Relaxed structures: Fm-3m Co2MnGe(111) on Fm-3m Cu(111)

3 cells of Co2MnGe(111) on 7 of Cu(111), with [11-2] along [2-31]; the film is strained by −3.8% and −3.8% in the plane and +4.2% along its normal. The learned potential PET-MAD placed the film on the substrate, for up to three pairs of terminations. DFT then relaxed up to 6 Å on each side of the interface, with the rest of the substrate held and the rest of the film rigid, and the same atoms of each slab alone.

The interface (24 Co, 42 Cu, 12 Ge and 12 Mn atoms), relaxed in r2SCAN+rVV10:
90
Lattice="-1.262 6.5574 0 -5.0479 -4.3716 0 0 0 38.4" pbc="T T F"
Cu -5.047 -1.462 6.788
Cu -2.523 -1.462 6.788
Cu -3.785 0.724 6.788
Cu -1.261 0.724 6.788
Cu -5.047 2.91 6.788
Cu -2.523 2.91 6.788
Cu -1.261 5.095 6.788
Cu -5.048 -2.92 8.816
Cu -3.786 -0.734 8.816
Cu -1.262 -0.734 8.816
Cu -5.048 1.452 8.816
Cu -2.524 1.452 8.816
Cu -3.786 3.638 8.816
Cu -1.262 3.638 8.816
Cu -3.781 -2.184 10.848
Cu -5.043 0.002 10.848
Cu -2.519 0.002 10.848
Cu -6.305 2.188 10.848
Cu -3.781 2.188 10.848
Cu -1.257 2.188 10.848
Cu -2.519 4.374 10.848
Cu -2.536 -1.452 12.909
Cu -5.049 -1.429 12.901
Cu -3.778 0.742 12.91
Cu -1.259 0.722 12.91
Cu -5.048 2.919 12.866
Cu -2.505 2.906 12.903
Cu -1.283 5.093 12.903
Cu -5.029 -2.876 14.887
Cu -5.078 1.452 14.891
Cu -3.756 3.614 14.894
Cu -1.307 -0.76 14.988
Cu -3.785 -0.671 14.987
Cu -2.468 1.431 14.995
Cu -1.258 3.645 15.018
Cu -3.692 -2.192 16.859
Cu -0.028 0.087 16.852
Cu -3.835 2.123 16.867
Cu -5.079 0.063 17.117
Cu -1.181 2.2 17.112
Cu -2.544 4.319 17.118
Cu -2.508 0.015 17.764
Co -4.291 -1.415 18.921
Co -2.846 2.286 18.921
Co -1.629 5.741 18.92
Mn -4.555 0.781 19.622
Mn -0.813 1.418 19.623
Mn -3.393 4.415 19.628
Co -2.499 0.02 20.508
Co -5.023 2.933 20.517
Co -1.236 3.662 20.52
Ge -4.193 -1.437 21.338
Ge -2.914 2.216 21.337
Ge -1.653 5.838 21.337
Co -4.597 0.751 22.174
Co -0.818 1.472 22.174
Co -3.345 4.396 22.175
Mn -2.5 0.021 23.008
Mn -5.024 2.934 23.005
Mn -1.238 3.663 23.01
Co -4.182 -1.437 23.867
Co -2.922 2.207 23.867
Co -1.658 5.85 23.867
Ge -4.603 0.749 24.674
Ge -0.817 1.478 24.674
Ge -3.341 4.392 24.674
Co -2.499 0.021 25.527
Co -5.023 2.935 25.527
Co -1.238 3.664 25.527
Mn -4.182 -1.437 26.38
Mn -2.92 2.206 26.38
Mn -1.658 5.849 26.38
Co -4.603 0.749 27.232
Co -0.817 1.478 27.232
Co -3.341 4.392 27.232
Ge -2.499 0.021 28.085
Ge -5.023 2.935 28.085
Ge -1.238 3.664 28.085
Co -4.182 -1.437 28.938
Co -2.92 2.206 28.938
Co -1.658 5.849 28.938
Mn -4.603 0.749 29.791
Mn -0.817 1.478 29.791
Mn -3.341 4.392 29.791
Co -2.499 0.021 30.643
Co -5.023 2.935 30.643
Co -1.238 3.664 30.643
Ge -4.182 -1.437 31.496
Ge -2.92 2.206 31.496
Ge -1.658 5.849 31.496

The strained slab of Fm-3m Co2MnGe(111) alone (24 Co, 12 Ge and 12 Mn atoms), relaxed in r2SCAN+rVV10:
48
Lattice="-1.262 6.5574 0 -5.0479 -4.3716 0 0 0 25.92" pbc="T T F"
Co -4.18 -1.432 6.695
Co -2.918 2.211 6.695
Co -1.656 5.854 6.695
Mn -4.6 0.754 7.555
Mn -0.815 1.482 7.555
Mn -3.338 4.397 7.555
Co -2.497 0.025 8.331
Co -5.021 2.94 8.331
Co -1.235 3.668 8.331
Ge -4.18 -1.432 9.177
Ge -2.918 2.211 9.177
Ge -1.656 5.854 9.177
Co -4.601 0.754 10.048
Co -0.815 1.483 10.048
Co -3.339 4.397 10.048
Mn -2.498 0.026 10.858
Mn -5.022 2.94 10.858
Mn -1.236 3.669 10.858
Co -4.182 -1.431 11.719
Co -2.92 2.212 11.719
Co -1.658 5.855 11.719
Ge -4.602 0.754 12.534
Ge -0.816 1.483 12.534
Ge -3.34 4.397 12.534
Co -2.498 0.026 13.386
Co -5.022 2.94 13.386
Co -1.236 3.669 13.386
Mn -4.181 -1.432 14.239
Mn -2.919 2.211 14.239
Mn -1.657 5.854 14.239
Co -4.602 0.754 15.092
Co -0.816 1.483 15.092
Co -3.34 4.397 15.092
Ge -2.498 0.026 15.944
Ge -5.022 2.94 15.944
Ge -1.236 3.669 15.944
Co -4.181 -1.432 16.797
Co -2.919 2.211 16.797
Co -1.657 5.854 16.797
Mn -4.602 0.754 17.65
Mn -0.816 1.483 17.65
Mn -3.34 4.397 17.65
Co -2.498 0.026 18.503
Co -5.022 2.94 18.503
Co -1.236 3.669 18.503
Ge -4.181 -1.432 19.355
Ge -2.919 2.211 19.355
Ge -1.657 5.854 19.355

The interface (24 Co, 42 Cu, 12 Ge and 12 Mn atoms), relaxed in r2SCAN+rVV10:
90
Lattice="-1.262 6.5574 0 -5.0479 -4.3716 0 0 0 38.4" pbc="T T F"
Cu -5.047 -1.462 6.708
Cu -2.523 -1.462 6.708
Cu -3.785 0.724 6.708
Cu -1.261 0.724 6.708
Cu -5.047 2.91 6.708
Cu -2.523 2.91 6.708
Cu -1.261 5.095 6.708
Cu -5.048 -2.92 8.736
Cu -3.786 -0.734 8.736
Cu -1.262 -0.734 8.736
Cu -5.048 1.452 8.736
Cu -2.524 1.452 8.736
Cu -3.786 3.638 8.736
Cu -1.262 3.638 8.736
Cu -3.781 -2.184 10.768
Cu -5.043 0.002 10.768
Cu -2.519 0.002 10.768
Cu -6.305 2.188 10.768
Cu -3.781 2.188 10.768
Cu -1.257 2.188 10.768
Cu -2.519 4.374 10.768
Cu -5.048 -1.461 12.838
Cu -2.521 -1.442 12.824
Cu -3.784 0.723 12.816
Cu -1.238 0.719 12.82
Cu -5.044 2.916 12.822
Cu -2.523 2.916 12.819
Cu -1.272 5.087 12.82
Cu -5.071 1.426 14.832
Cu -2.478 1.428 14.819
Cu -5.022 -2.924 14.913
Cu -3.784 -0.742 14.897
Cu -1.242 -0.742 14.924
Cu -1.264 3.624 14.908
Cu -3.781 3.681 14.855
Cu -3.761 2.165 16.688
Cu -5.016 0.023 16.949
Cu -2.551 0.003 16.925
Cu -6.264 2.202 16.989
Cu -1.278 2.164 16.955
Cu -2.506 4.329 17.012
Cu -3.767 -2.216 17.052
Ge -5.201 -1.337 18.919
Ge -1.351 -0.617 18.891
Ge -3.944 2.375 18.928
Co -3.491 0.141 19.46
Co -4.768 -3.497 19.605
Co -2.232 3.773 19.622
Mn -3.075 -2.025 20.378
Mn -5.581 0.864 20.369
Mn -1.834 1.577 20.377
Co -5.183 -1.323 21.315
Co -1.385 -0.594 21.308
Co -3.921 2.331 21.324
Ge -4.762 -3.504 22.135
Ge -3.496 0.137 22.116
Ge -2.233 3.782 22.139
Co -3.078 -2.045 22.945
Co -5.596 0.866 22.944
Co -1.819 1.593 22.946
Mn -5.181 -1.319 23.813
Mn -1.395 -0.591 23.811
Mn -3.919 2.324 23.815
Co -4.761 -3.505 24.635
Co -3.499 0.138 24.635
Co -2.237 3.781 24.635
Ge -3.079 -2.048 25.488
Ge -5.603 0.867 25.488
Ge -1.817 1.595 25.488
Co -5.182 -1.319 26.341
Co -1.396 -0.59 26.341
Co -3.92 2.324 26.341
Mn -4.761 -3.505 27.194
Mn -3.499 0.138 27.194
Mn -2.237 3.781 27.194
Co -3.079 -2.048 28.046
Co -5.603 0.867 28.046
Co -1.817 1.595 28.046
Ge -5.182 -1.319 28.899
Ge -1.396 -0.59 28.899
Ge -3.92 2.324 28.899
Co -4.761 -3.505 29.752
Co -3.499 0.138 29.752
Co -2.237 3.781 29.752
Mn -3.079 -2.048 30.604
Mn -5.603 0.867 30.604
Mn -1.817 1.595 30.604
Co -5.182 -1.319 31.457
Co -1.396 -0.59 31.457
Co -3.92 2.324 31.457

The strained slab of Fm-3m Co2MnGe(111) alone (24 Co, 12 Ge and 12 Mn atoms), relaxed in r2SCAN+rVV10:
48
Lattice="-1.262 6.5574 0 -5.0479 -4.3716 0 0 0 25.92" pbc="T T F"
Ge -5.14 -1.352 6.788
Ge -1.355 -0.623 6.788
Ge -3.878 2.291 6.788
Co -4.72 -3.537 7.561
Co -3.458 0.106 7.561
Co -2.196 3.749 7.561
Mn -3.04 -2.079 8.26
Mn -5.564 0.835 8.26
Mn -1.778 1.564 8.26
Co -5.145 -1.35 9.225
Co -1.359 -0.622 9.225
Co -3.883 2.293 9.225
Ge -4.726 -3.535 10.027
Ge -3.464 0.108 10.027
Ge -2.202 3.751 10.028
Co -3.045 -2.078 10.852
Co -5.569 0.837 10.852
Co -1.783 1.565 10.852
Mn -5.151 -1.348 11.713
Mn -1.365 -0.619 11.713
Mn -3.889 2.295 11.713
Co -4.733 -3.533 12.534
Co -3.471 0.11 12.534
Co -2.209 3.753 12.534
Ge -3.051 -2.076 13.386
Ge -5.575 0.839 13.386
Ge -1.789 1.567 13.386
Co -5.154 -1.347 14.239
Co -1.368 -0.618 14.239
Co -3.892 2.296 14.239
Mn -4.733 -3.533 15.092
Mn -3.471 0.11 15.092
Mn -2.209 3.753 15.092
Co -3.051 -2.076 15.944
Co -5.575 0.839 15.944
Co -1.789 1.567 15.944
Ge -5.154 -1.347 16.797
Ge -1.368 -0.618 16.797
Ge -3.892 2.296 16.797
Co -4.733 -3.533 17.65
Co -3.471 0.11 17.65
Co -2.209 3.753 17.65
Mn -3.051 -2.076 18.503
Mn -5.575 0.839 18.503
Mn -1.789 1.567 18.503
Co -5.154 -1.347 19.355
Co -1.368 -0.618 19.355
Co -3.892 2.296 19.355
